Relaxed structures from a DFT study of W at the Σ3 (110) twist grain boundary in bcc Mo

They can include metastable forms and reference structures, such as a clean host or a free molecule. Learned potentials proposed many of the starting structures, and made any amorphous part.

A periodic cell (Mo155W), relaxed in r2SCAN with the first 24 atoms held:
156
Lattice="7.7178 5.4573 0 -7.7178 5.4573 0 -1.2939 -1.0299 29.1011" pbc="T T T"
Mo -3.859 4.106 0.008
Mo 3.859 4.106 0.008
Mo -3.859 6.834 0.008
Mo 3.859 6.834 0.008
Mo -1.278 2.285 0.075
Mo 1.276 3.164 0.08
Mo -1.278 5.014 0.075
Mo 6.44 5.014 0.075
Mo -6.442 5.892 0.08
Mo 1.276 5.893 0.08
Mo -1.278 7.742 0.075
Mo 1.276 8.621 0.08
Mo -3.873 1.317 26.81
Mo 1.288 2.204 26.816
Mo -3.873 4.046 26.81
Mo 3.845 4.046 26.81
Mo -6.43 4.932 26.816
Mo 1.288 4.933 26.816
Mo -3.873 6.774 26.81
Mo 1.288 7.661 26.816
Mo -1.293 0.379 26.88
Mo -1.293 3.108 26.88
Mo -1.293 5.836 26.88
Mo -1.293 8.565 26.88
Mo 0 1.361 2.286
Mo 2.575 2.276 2.272
Mo -2.573 3.18 2.272
Mo 0 4.09 2.286
Mo -5.143 5.005 2.273
Mo 2.575 5.005 2.273
Mo -2.574 5.909 2.272
Mo 5.144 5.908 2.272
Mo 0 6.819 2.286
Mo 2.575 7.733 2.272
Mo -2.574 8.637 2.272
Mo 0 9.547 2.286
Mo -1.288 2.275 4.501
Mo 1.288 3.179 4.5
Mo -3.859 4.092 4.495
Mo 3.859 4.092 4.496
Mo -1.287 5.004 4.501
Mo 6.43 5.004 4.501
Mo -6.43 5.908 4.5
Mo 1.288 5.908 4.5
Mo -3.859 6.821 4.495
Mo 3.859 6.82 4.495
Mo -1.288 7.733 4.501
Mo 1.287 8.636 4.5
Mo -0.001 1.363 6.728
Mo 2.575 2.272 6.731
Mo -2.577 3.183 6.728
Mo -0.001 4.091 6.73
Mo -5.142 5 6.729
Mo 2.575 5 6.731
Mo -2.576 5.911 6.728
Mo 5.142 5.912 6.729
Mo -0.001 6.82 6.73
Mo 2.575 7.729 6.73
Mo -2.576 8.641 6.729
Mo 0 9.549 6.729
Mo -1.29 2.276 8.958
Mo 1.286 3.179 8.959
Mo -3.86 4.091 8.964
Mo 3.857 4.091 8.964
Mo -1.29 5.005 8.958
Mo 6.429 5.005 8.96
Mo -6.431 5.908 8.957
Mo 1.286 5.908 8.958
Mo -3.859 6.82 8.963
Mo 3.856 6.82 8.963
Mo -1.289 7.733 8.959
Mo 1.287 8.635 8.957
W -0.002 1.364 11.174
Mo 2.574 2.275 11.187
Mo -2.576 3.178 11.188
Mo -0.002 4.095 11.173
Mo -5.146 5.003 11.188
Mo 2.572 5.004 11.188
Mo -2.576 5.907 11.187
Mo 5.14 5.906 11.186
Mo -0.002 6.822 11.174
Mo 2.572 7.732 11.187
Mo -2.576 8.635 11.188
Mo -0.001 9.548 11.173
Mo -1.28 2.289 13.383
Mo 1.275 3.166 13.385
Mo -1.278 5.022 13.381
Mo 6.441 5.024 13.38
Mo -6.44 5.899 13.387
Mo 1.275 5.897 13.386
Mo -1.278 7.75 13.381
Mo 1.276 8.624 13.386
Mo -3.86 4.078 13.451
Mo 3.858 4.078 13.451
Mo -3.859 6.807 13.452
Mo 3.856 6.806 13.452
Mo -0.004 1.313 15.683
Mo -2.586 2.217 15.747
Mo -0.004 4.041 15.682
Mo -2.585 4.944 15.745
Mo 5.133 4.944 15.744
Mo -0.004 6.77 15.682
Mo -2.585 7.673 15.746
Mo -0.004 9.499 15.682
Mo -5.143 3.104 15.752
Mo 2.575 3.104 15.751
Mo -5.141 5.831 15.753
Mo 2.576 5.832 15.752
Mo -1.289 0.388 17.944
Mo 1.279 2.213 17.944
Mo -1.289 3.117 17.944
Mo -6.439 4.943 17.945
Mo 1.279 4.942 17.944
Mo -1.289 5.845 17.944
Mo 1.279 7.671 17.944
Mo -1.289 8.574 17.944
Mo -3.862 4.027 17.956
Mo 3.856 4.027 17.955
Mo -3.862 6.756 17.955
Mo 3.856 6.755 17.955
Mo -0.006 1.301 20.16
Mo -2.575 2.213 20.167
Mo -5.152 3.116 20.166
Mo 2.566 3.116 20.166
Mo -0.006 4.03 20.16
Mo -2.575 4.942 20.167
Mo 5.143 4.942 20.167
Mo -5.152 5.845 20.166
Mo 2.566 5.845 20.166
Mo -0.006 6.758 20.16
Mo -2.575 7.671 20.167
Mo -0.006 9.487 20.16
Mo -1.291 0.39 22.402
Mo -3.863 1.303 22.396
Mo 1.278 2.207 22.395
Mo -1.291 3.119 22.402
Mo -3.863 4.032 22.396
Mo 3.854 4.032 22.396
Mo -6.44 4.935 22.395
Mo 1.278 4.935 22.395
Mo -1.291 5.848 22.402
Mo -3.863 6.761 22.396
Mo 1.277 7.664 22.395
Mo -1.291 8.576 22.402
Mo -0.008 1.303 24.618
Mo -2.577 2.206 24.618
Mo -5.153 3.121 24.607
Mo 2.565 3.122 24.607
Mo -7.726 4.032 24.618
Mo -0.008 4.032 24.618
Mo -2.577 4.935 24.618
Mo 5.141 4.935 24.618
Mo -5.153 5.85 24.607
Mo 2.565 5.85 24.607
Mo -0.008 6.761 24.618
Mo -2.577 7.664 24.618

A periodic cell (Mo155W), relaxed in r2SCAN with the first 24 atoms held:
156
Lattice="7.7178 5.4573 0 -7.7178 5.4573 0 -1.2939 -1.0299 29.1011" pbc="T T T"
Mo -3.859 4.106 0.008
Mo 3.859 4.106 0.008
Mo -3.859 6.834 0.008
Mo 3.859 6.834 0.008
Mo -1.278 2.285 0.075
Mo 1.276 3.164 0.08
Mo -1.278 5.014 0.075
Mo 6.44 5.014 0.075
Mo -6.442 5.892 0.08
Mo 1.276 5.893 0.08
Mo -1.278 7.742 0.075
Mo 1.276 8.621 0.08
Mo -3.873 1.317 26.81
Mo 1.288 2.204 26.816
Mo -3.873 4.046 26.81
Mo 3.845 4.046 26.81
Mo -6.43 4.932 26.816
Mo 1.288 4.933 26.816
Mo -3.873 6.774 26.81
Mo 1.288 7.661 26.816
Mo -1.293 0.379 26.88
Mo -1.293 3.108 26.88
Mo -1.293 5.836 26.88
Mo -1.293 8.565 26.88
Mo 0 1.361 2.286
Mo 2.575 2.276 2.272
Mo -2.574 3.18 2.272
Mo 0 4.09 2.286
Mo -5.143 5.005 2.272
Mo 2.575 5.005 2.272
Mo -2.574 5.909 2.272
Mo 5.144 5.909 2.272
Mo 0 6.819 2.286
Mo 2.575 7.734 2.273
Mo -2.574 8.637 2.272
Mo 0 9.547 2.286
Mo -1.288 2.275 4.501
Mo 1.288 3.179 4.5
Mo -3.859 4.092 4.495
Mo 3.859 4.092 4.495
Mo -1.288 5.004 4.501
Mo 6.43 5.004 4.501
Mo -6.43 5.908 4.5
Mo 1.288 5.908 4.5
Mo -3.859 6.82 4.495
Mo 3.859 6.82 4.495
Mo -1.288 7.733 4.501
Mo 1.288 8.636 4.5
Mo -0.001 1.363 6.729
Mo 2.575 2.272 6.73
Mo -2.576 3.183 6.728
Mo -0.001 4.092 6.729
Mo -5.143 5 6.73
Mo 2.575 5 6.73
Mo -2.576 5.912 6.728
Mo 5.141 5.912 6.728
Mo -0.001 6.82 6.729
Mo 2.575 7.729 6.73
Mo -2.576 8.64 6.728
Mo -0.001 9.549 6.729
Mo -1.289 2.276 8.959
Mo 1.286 3.179 8.958
Mo -3.86 4.092 8.963
Mo 3.857 4.092 8.963
Mo -1.289 5.004 8.959
Mo 6.428 5.005 8.959
Mo -6.432 5.908 8.957
Mo 1.286 5.908 8.958
Mo -3.861 6.82 8.963
Mo 3.857 6.82 8.964
Mo -1.289 7.733 8.958
Mo 1.286 8.637 8.957
Mo -0.002 1.365 11.173
Mo 2.572 2.274 11.186
Mo -2.576 3.179 11.186
Mo -0.002 4.093 11.173
Mo -5.146 5.003 11.186
Mo 2.572 5.003 11.186
Mo -2.576 5.908 11.186
Mo 5.141 5.908 11.186
Mo -0.002 6.822 11.173
Mo 2.572 7.732 11.186
Mo -2.577 8.636 11.186
Mo -0.002 9.551 11.172
Mo -1.278 2.293 13.379
Mo 1.276 3.169 13.385
Mo -3.86 4.078 13.45
Mo 3.857 4.078 13.45
Mo -1.278 5.021 13.38
Mo 6.439 5.021 13.379
Mo -6.443 5.896 13.383
Mo 1.276 5.897 13.384
Mo -3.86 6.807 13.449
Mo 3.858 6.807 13.449
Mo -1.277 7.751 13.378
Mo 1.276 8.626 13.384
Mo -0.005 1.313 15.679
Mo -2.585 2.216 15.744
Mo -0.004 4.042 15.68
Mo -2.586 4.947 15.744
Mo 5.133 4.945 15.743
Mo -5.144 5.835 15.749
Mo -0.002 6.77 15.679
Mo -2.583 7.67 15.742
Mo -0.004 9.499 15.68
Mo -5.142 3.102 15.75
Mo 2.577 3.1 15.751
Mo 2.576 5.832 15.751
Mo -1.289 0.388 17.943
Mo 1.277 2.215 17.944
Mo -1.289 3.116 17.942
Mo -6.438 4.943 17.942
Mo 1.28 4.943 17.943
Mo -1.287 5.844 17.944
Mo 1.279 7.671 17.943
Mo -1.289 8.574 17.942
Mo -3.863 4.025 17.954
Mo 3.856 4.029 17.954
W -3.862 6.755 17.953
Mo 3.856 6.756 17.954
Mo -0.007 1.301 20.16
Mo -2.575 2.213 20.166
Mo -5.152 3.115 20.166
Mo 2.567 3.116 20.164
Mo -0.006 4.029 20.16
Mo -2.575 4.943 20.165
Mo 5.144 4.943 20.167
Mo -5.153 5.845 20.167
Mo 2.566 5.845 20.165
Mo -0.005 6.758 20.16
Mo -2.573 7.67 20.168
Mo -0.006 9.487 20.16
Mo -1.291 0.39 22.402
Mo -3.863 1.303 22.396
Mo 1.277 2.207 22.395
Mo -1.291 3.119 22.401
Mo -3.863 4.032 22.396
Mo 3.855 4.032 22.396
Mo -6.441 4.935 22.396
Mo 1.278 4.935 22.395
Mo -1.291 5.848 22.402
Mo -3.863 6.761 22.397
Mo 1.277 7.664 22.395
Mo -1.29 8.577 22.402
Mo -0.008 1.303 24.617
Mo -2.576 2.206 24.618
Mo -5.152 3.121 24.607
Mo 2.565 3.121 24.607
Mo -7.726 4.032 24.618
Mo -0.008 4.032 24.618
Mo -2.577 4.935 24.618
Mo 5.141 4.935 24.618
Mo -5.153 5.85 24.607
Mo 2.565 5.85 24.607
Mo -0.008 6.76 24.617
Mo -2.576 7.664 24.618

A periodic cell (Mo155W), relaxed in r2SCAN with the first 24 atoms held:
156
Lattice="7.7178 5.4573 0 -7.7178 5.4573 0 -1.2939 -1.0299 29.1011" pbc="T T T"
Mo -3.859 4.106 0.008
Mo 3.859 4.106 0.008
Mo -3.859 6.834 0.008
Mo 3.859 6.834 0.008
Mo -1.278 2.285 0.075
Mo 1.276 3.164 0.08
Mo -1.278 5.014 0.075
Mo 6.44 5.014 0.075
Mo -6.442 5.892 0.08
Mo 1.276 5.893 0.08
Mo -1.278 7.742 0.075
Mo 1.276 8.621 0.08
Mo -3.873 1.317 26.81
Mo 1.288 2.204 26.816
Mo -3.873 4.046 26.81
Mo 3.845 4.046 26.81
Mo -6.43 4.932 26.816
Mo 1.288 4.933 26.816
Mo -3.873 6.774 26.81
Mo 1.288 7.661 26.816
Mo -1.293 0.379 26.88
Mo -1.293 3.108 26.88
Mo -1.293 5.836 26.88
Mo -1.293 8.565 26.88
Mo 0 1.361 2.286
Mo 2.575 2.276 2.272
Mo -2.573 3.18 2.273
Mo 0 4.09 2.286
Mo -5.143 5.004 2.273
Mo 2.575 5.005 2.273
Mo -2.573 5.908 2.273
Mo 5.144 5.908 2.273
Mo 0 6.818 2.286
Mo 2.575 7.733 2.273
Mo -2.573 8.637 2.273
Mo 0 9.547 2.286
Mo -1.288 2.274 4.501
Mo 1.288 3.179 4.5
Mo -3.859 4.091 4.495
Mo 3.859 4.091 4.495
Mo -1.288 5.003 4.501
Mo 6.43 5.003 4.501
Mo -6.43 5.907 4.5
Mo 1.288 5.907 4.5
Mo -3.859 6.82 4.496
Mo 3.859 6.82 4.496
Mo -1.287 7.732 4.501
Mo 1.288 8.636 4.5
Mo -0.001 1.362 6.73
Mo 2.575 2.271 6.73
Mo -2.576 3.182 6.729
Mo 0 4.091 6.729
Mo -5.143 4.999 6.731
Mo 2.575 4.999 6.731
Mo -2.576 5.911 6.728
Mo 5.142 5.911 6.729
Mo -0.001 6.82 6.73
Mo 2.575 7.728 6.731
Mo -2.576 8.64 6.729
Mo -0.001 9.548 6.73
Mo -1.289 2.274 8.959
Mo 1.286 3.178 8.958
Mo -3.86 4.09 8.964
Mo 3.858 4.09 8.964
Mo -1.288 5.003 8.959
Mo 6.429 5.002 8.96
Mo -6.431 5.907 8.958
Mo 1.286 5.907 8.958
Mo -3.86 6.819 8.963
Mo 3.858 6.819 8.964
Mo -1.289 7.732 8.959
Mo 1.287 8.636 8.959
Mo -0.003 1.363 11.173
Mo 2.572 2.273 11.186
Mo -2.576 3.176 11.186
Mo -0.001 4.092 11.173
Mo -5.145 5.003 11.188
Mo 2.572 5.003 11.186
Mo -2.575 5.906 11.186
Mo 5.142 5.906 11.187
Mo 0 6.821 11.173
Mo 2.572 7.731 11.187
Mo -2.576 8.634 11.188
Mo -0.002 9.549 11.174
Mo -1.276 2.291 13.38
Mo 1.277 3.166 13.385
Mo -1.278 5.02 13.38
Mo 6.44 5.02 13.381
Mo -6.443 5.895 13.384
Mo 1.276 5.896 13.385
Mo -1.277 7.748 13.38
Mo 1.276 8.623 13.385
Mo -3.86 4.074 13.45
Mo 3.858 4.079 13.451
W -3.86 6.805 13.452
Mo 3.858 6.806 13.45
Mo -0.006 1.314 15.683
Mo -2.584 2.217 15.745
Mo -0.004 4.042 15.681
Mo -2.586 4.947 15.743
Mo 5.133 4.946 15.746
Mo -0.002 6.771 15.683
Mo -2.584 7.674 15.746
Mo -0.004 9.5 15.681
Mo -5.141 3.104 15.751
Mo 2.577 3.103 15.75
Mo -5.141 5.835 15.751
Mo 2.576 5.833 15.751
Mo -1.288 0.389 17.944
Mo 1.279 2.215 17.944
Mo -1.289 3.118 17.943
Mo -6.438 4.943 17.944
Mo 1.28 4.942 17.943
Mo -1.288 5.846 17.944
Mo 1.28 7.672 17.944
Mo -1.289 8.575 17.944
Mo -3.862 4.028 17.954
Mo 3.856 4.028 17.955
Mo -3.862 6.756 17.956
Mo 3.856 6.757 17.954
Mo -0.006 1.302 20.159
Mo -2.574 2.214 20.166
Mo -5.151 3.117 20.165
Mo 2.566 3.117 20.166
Mo -0.006 4.03 20.16
Mo -2.574 4.943 20.166
Mo 5.143 4.943 20.166
Mo -5.151 5.846 20.166
Mo 2.566 5.846 20.166
Mo -0.006 6.759 20.159
Mo -2.574 7.671 20.167
Mo -0.006 9.488 20.161
Mo -1.291 0.391 22.402
Mo -3.863 1.304 22.396
Mo 1.278 2.207 22.395
Mo -1.291 3.119 22.401
Mo -3.863 4.032 22.396
Mo 3.855 4.032 22.396
Mo -6.44 4.936 22.395
Mo 1.278 4.936 22.395
Mo -1.291 5.848 22.402
Mo -3.863 6.761 22.396
Mo 1.278 7.664 22.395
Mo -1.291 8.577 22.401
Mo -0.008 1.303 24.618
Mo -2.576 2.206 24.618
Mo -5.153 3.122 24.607
Mo 2.565 3.122 24.607
Mo -7.726 4.032 24.618
Mo -0.008 4.032 24.618
Mo -2.576 4.935 24.618
Mo 5.141 4.935 24.618
Mo -5.153 5.85 24.607
Mo 2.565 5.85 24.607
Mo -0.008 6.761 24.618
Mo -2.576 7.664 24.618

A periodic cell (Mo155W), relaxed in r2SCAN with the first 24 atoms held:
156
Lattice="7.7178 5.4573 0 -7.7178 5.4573 0 -1.2939 -1.0299 29.1011" pbc="T T T"
Mo -3.859 4.106 0.008
Mo 3.859 4.106 0.008
Mo -3.859 6.834 0.008
Mo 3.859 6.834 0.008
Mo -1.278 2.285 0.075
Mo 1.276 3.164 0.08
Mo -1.278 5.014 0.075
Mo 6.44 5.014 0.075
Mo -6.442 5.892 0.08
Mo 1.276 5.893 0.08
Mo -1.278 7.742 0.075
Mo 1.276 8.621 0.08
Mo -3.873 1.317 26.81
Mo 1.288 2.204 26.816
Mo -3.873 4.046 26.81
Mo 3.845 4.046 26.81
Mo -6.43 4.932 26.816
Mo 1.288 4.933 26.816
Mo -3.873 6.774 26.81
Mo 1.288 7.661 26.816
Mo -1.293 0.379 26.88
Mo -1.293 3.108 26.88
Mo -1.293 5.836 26.88
Mo -1.293 8.565 26.88
Mo 0 1.361 2.286
Mo 2.575 2.276 2.272
Mo -2.573 3.18 2.273
Mo 0 4.09 2.286
Mo -5.143 5.004 2.273
Mo 2.575 5.005 2.273
Mo -2.573 5.908 2.272
Mo 5.144 5.908 2.273
Mo 0 6.818 2.286
Mo 2.575 7.733 2.273
Mo -2.573 8.637 2.273
Mo 0 9.547 2.286
Mo -1.287 2.275 4.501
Mo 1.288 3.179 4.5
Mo -3.859 4.091 4.495
Mo 3.859 4.091 4.495
Mo -1.287 5.003 4.501
Mo 6.43 5.003 4.501
Mo -6.43 5.907 4.5
Mo 1.288 5.907 4.5
Mo -3.859 6.82 4.495
Mo 3.859 6.82 4.495
Mo -1.287 7.732 4.501
Mo 1.288 8.636 4.5
Mo -0.001 1.362 6.73
Mo 2.575 2.271 6.73
Mo -2.576 3.182 6.729
Mo 0 4.091 6.73
Mo -5.143 4.999 6.731
Mo 2.575 4.999 6.731
Mo -2.576 5.911 6.728
Mo 5.142 5.911 6.729
Mo -0.001 6.819 6.73
Mo 2.575 7.728 6.73
Mo -2.576 8.639 6.729
Mo 0 9.548 6.73
Mo -1.289 2.274 8.959
Mo 1.287 3.178 8.958
Mo -3.86 4.09 8.963
Mo 3.858 4.09 8.964
Mo -1.289 5.003 8.959
Mo 6.429 5.003 8.959
Mo -6.431 5.907 8.957
Mo 1.287 5.907 8.958
Mo -3.86 6.819 8.964
Mo 3.858 6.819 8.964
Mo -1.289 7.732 8.959
Mo 1.287 8.635 8.958
Mo -0.001 1.363 11.172
Mo 2.573 2.273 11.187
Mo -2.575 3.178 11.187
Mo -0.001 4.092 11.174
Mo -5.145 5.001 11.186
Mo 2.572 5.001 11.187
Mo -2.576 5.906 11.186
Mo 5.142 5.906 11.186
Mo -0.001 6.82 11.174
Mo 2.573 7.73 11.186
Mo -2.575 8.636 11.187
Mo -0.001 9.549 11.173
Mo -1.277 2.29 13.38
Mo 1.276 3.165 13.386
Mo -1.277 5.02 13.38
Mo 6.441 5.021 13.382
Mo -6.441 5.895 13.384
Mo 1.277 5.895 13.385
Mo -3.858 6.806 13.449
Mo 3.856 6.806 13.448
Mo -1.277 7.748 13.38
Mo 1.276 8.623 13.383
Mo -3.86 4.077 13.45
Mo 3.858 4.077 13.451
W -0.004 1.314 15.68
Mo -2.586 2.217 15.745
Mo -0.004 4.044 15.681
Mo -2.585 4.946 15.745
Mo 5.134 4.945 15.745
Mo -0.004 6.771 15.681
Mo -2.585 7.673 15.745
Mo -0.004 9.498 15.681
Mo -5.142 3.103 15.75
Mo 2.575 3.103 15.751
Mo -5.141 5.833 15.752
Mo 2.577 5.833 15.751
Mo -1.289 0.389 17.944
Mo 1.28 2.214 17.945
Mo -1.288 3.116 17.942
Mo -6.438 4.944 17.942
Mo 1.279 4.944 17.944
Mo -1.289 5.846 17.944
Mo 1.279 7.672 17.943
Mo -1.289 8.573 17.944
Mo -3.862 4.027 17.955
Mo 3.856 4.027 17.955
Mo -3.86 6.756 17.955
Mo 3.854 6.756 17.955
Mo -0.006 1.301 20.161
Mo -2.575 2.214 20.167
Mo -5.152 3.117 20.165
Mo 2.567 3.117 20.166
Mo -0.006 4.03 20.16
Mo -2.574 4.942 20.166
Mo 5.143 4.942 20.166
Mo -5.151 5.845 20.166
Mo 2.567 5.845 20.166
Mo -0.006 6.759 20.16
Mo -2.575 7.671 20.167
Mo -0.006 9.487 20.16
Mo -1.291 0.39 22.402
Mo -3.863 1.304 22.395
Mo 1.278 2.207 22.396
Mo -1.291 3.119 22.401
Mo -3.863 4.032 22.396
Mo 3.855 4.032 22.397
Mo -6.44 4.935 22.395
Mo 1.278 4.936 22.395
Mo -1.291 5.848 22.401
Mo -3.863 6.761 22.395
Mo 1.278 7.664 22.395
Mo -1.291 8.577 22.401
Mo -0.008 1.303 24.618
Mo -2.576 2.206 24.618
Mo -5.153 3.121 24.607
Mo 2.565 3.122 24.607
Mo -7.726 4.032 24.618
Mo -0.008 4.032 24.618
Mo -2.577 4.935 24.618
Mo 5.141 4.935 24.617
Mo -5.153 5.85 24.607
Mo 2.565 5.85 24.607
Mo -0.008 6.761 24.617
Mo -2.576 7.664 24.618

A periodic cell (Mo155W), relaxed in r2SCAN with the first 24 atoms held:
156
Lattice="7.7178 5.4573 0 -7.7178 5.4573 0 -1.2939 -1.0299 29.1011" pbc="T T T"
Mo -3.859 4.106 0.008
Mo 3.859 4.106 0.008
Mo -3.859 6.834 0.008
Mo 3.859 6.834 0.008
Mo -1.278 2.285 0.075
Mo 1.276 3.164 0.08
Mo -1.278 5.014 0.075
Mo 6.44 5.014 0.075
Mo -6.442 5.892 0.08
Mo 1.276 5.893 0.08
Mo -1.278 7.742 0.075
Mo 1.276 8.621 0.08
Mo -3.873 1.317 26.81
Mo 1.288 2.204 26.816
Mo -3.873 4.046 26.81
Mo 3.845 4.046 26.81
Mo -6.43 4.932 26.816
Mo 1.288 4.933 26.816
Mo -3.873 6.774 26.81
Mo 1.288 7.661 26.816
Mo -1.293 0.379 26.88
Mo -1.293 3.108 26.88
Mo -1.293 5.836 26.88
Mo -1.293 8.565 26.88
Mo 0 1.361 2.286
Mo 2.575 2.276 2.273
Mo -2.574 3.18 2.272
Mo 0 4.09 2.286
Mo -5.143 5.005 2.273
Mo 2.575 5.005 2.273
Mo -2.574 5.909 2.273
Mo 5.144 5.909 2.273
Mo 0 6.819 2.286
Mo 2.575 7.734 2.273
Mo -2.574 8.638 2.272
Mo 0 9.548 2.286
Mo -1.288 2.275 4.501
Mo 1.288 3.179 4.5
Mo -3.859 4.092 4.496
Mo 3.859 4.092 4.495
Mo -1.288 5.004 4.501
Mo 6.43 5.004 4.501
Mo -6.43 5.908 4.5
Mo 1.288 5.908 4.5
Mo -3.859 6.821 4.495
Mo 3.859 6.821 4.495
Mo -1.288 7.733 4.501
Mo 1.288 8.637 4.5
Mo -0.001 1.363 6.73
Mo 2.575 2.272 6.729
Mo -2.576 3.184 6.729
Mo -0.002 4.093 6.729
Mo -5.143 5.001 6.73
Mo 2.574 5.001 6.731
Mo -2.576 5.912 6.728
Mo 5.141 5.912 6.729
Mo -0.001 6.821 6.729
Mo 2.575 7.729 6.731
Mo -2.577 8.641 6.729
Mo -0.001 9.55 6.73
Mo -1.29 2.276 8.959
Mo 1.285 3.18 8.957
Mo -3.86 4.091 8.963
Mo 3.857 4.091 8.965
Mo -1.289 5.005 8.959
Mo 6.428 5.005 8.959
Mo -6.431 5.91 8.959
Mo 1.285 5.91 8.957
Mo -3.86 6.82 8.963
Mo 3.857 6.821 8.964
Mo -1.288 7.734 8.958
Mo 1.286 8.638 8.958
Mo -0.004 1.365 11.174
W 2.572 2.275 11.188
Mo -2.577 3.18 11.187
Mo -0.002 4.094 11.175
Mo -5.146 5.002 11.187
Mo 2.571 5.005 11.187
Mo -2.577 5.909 11.187
Mo 5.141 5.909 11.187
Mo -0.002 6.823 11.174
Mo 2.572 7.733 11.187
Mo -2.574 8.638 11.186
Mo -0.002 9.551 11.174
Mo -1.28 2.294 13.382
Mo 1.273 3.171 13.389
Mo 3.856 4.077 13.45
Mo -1.278 5.023 13.381
Mo 6.439 5.022 13.381
Mo -6.442 5.9 13.386
Mo 1.275 5.9 13.386
Mo -1.277 7.752 13.382
Mo 1.276 8.627 13.386
Mo -3.86 4.077 13.452
Mo -3.859 6.809 13.451
Mo 3.857 6.807 13.45
Mo -0.005 1.312 15.682
Mo -2.586 2.214 15.745
Mo -0.005 4.041 15.682
Mo -2.586 4.944 15.744
Mo 5.131 4.943 15.744
Mo -0.004 6.77 15.682
Mo -2.584 7.671 15.746
Mo -0.004 9.499 15.681
Mo -5.142 3.102 15.752
Mo 2.577 3.101 15.753
Mo -5.143 5.83 15.753
Mo 2.575 5.83 15.752
Mo -1.289 0.387 17.944
Mo 1.279 2.213 17.944
Mo -1.29 3.116 17.944
Mo -6.439 4.941 17.944
Mo 1.279 4.941 17.944
Mo -1.289 5.844 17.944
Mo 1.279 7.67 17.944
Mo -1.29 8.573 17.944
Mo -3.863 4.026 17.955
Mo 3.855 4.026 17.955
Mo -3.863 6.754 17.955
Mo 3.855 6.754 17.955
Mo -0.006 1.3 20.16
Mo -2.575 2.212 20.167
Mo -5.152 3.116 20.166
Mo 2.566 3.115 20.166
Mo -0.006 4.029 20.16
Mo -2.575 4.941 20.167
Mo 5.143 4.941 20.167
Mo -5.152 5.844 20.166
Mo 2.566 5.844 20.166
Mo -0.006 6.757 20.16
Mo -2.575 7.67 20.167
Mo -0.006 9.486 20.16
Mo -1.291 0.39 22.402
Mo -3.863 1.303 22.396
Mo 1.277 2.206 22.395
Mo -1.291 3.118 22.402
Mo -3.864 4.031 22.396
Mo 3.854 4.031 22.396
Mo -6.44 4.935 22.395
Mo 1.277 4.935 22.395
Mo -1.291 5.847 22.402
Mo -3.863 6.76 22.396
Mo 1.277 7.663 22.395
Mo -1.291 8.576 22.402
Mo -0.008 1.303 24.618
Mo -2.577 2.206 24.618
Mo -5.153 3.121 24.607
Mo 2.565 3.121 24.607
Mo -7.726 4.032 24.618
Mo -0.008 4.032 24.618
Mo -2.577 4.935 24.618
Mo 5.141 4.935 24.618
Mo -5.153 5.85 24.607
Mo 2.565 5.85 24.607
Mo -0.008 6.76 24.618
Mo -2.577 7.663 24.618
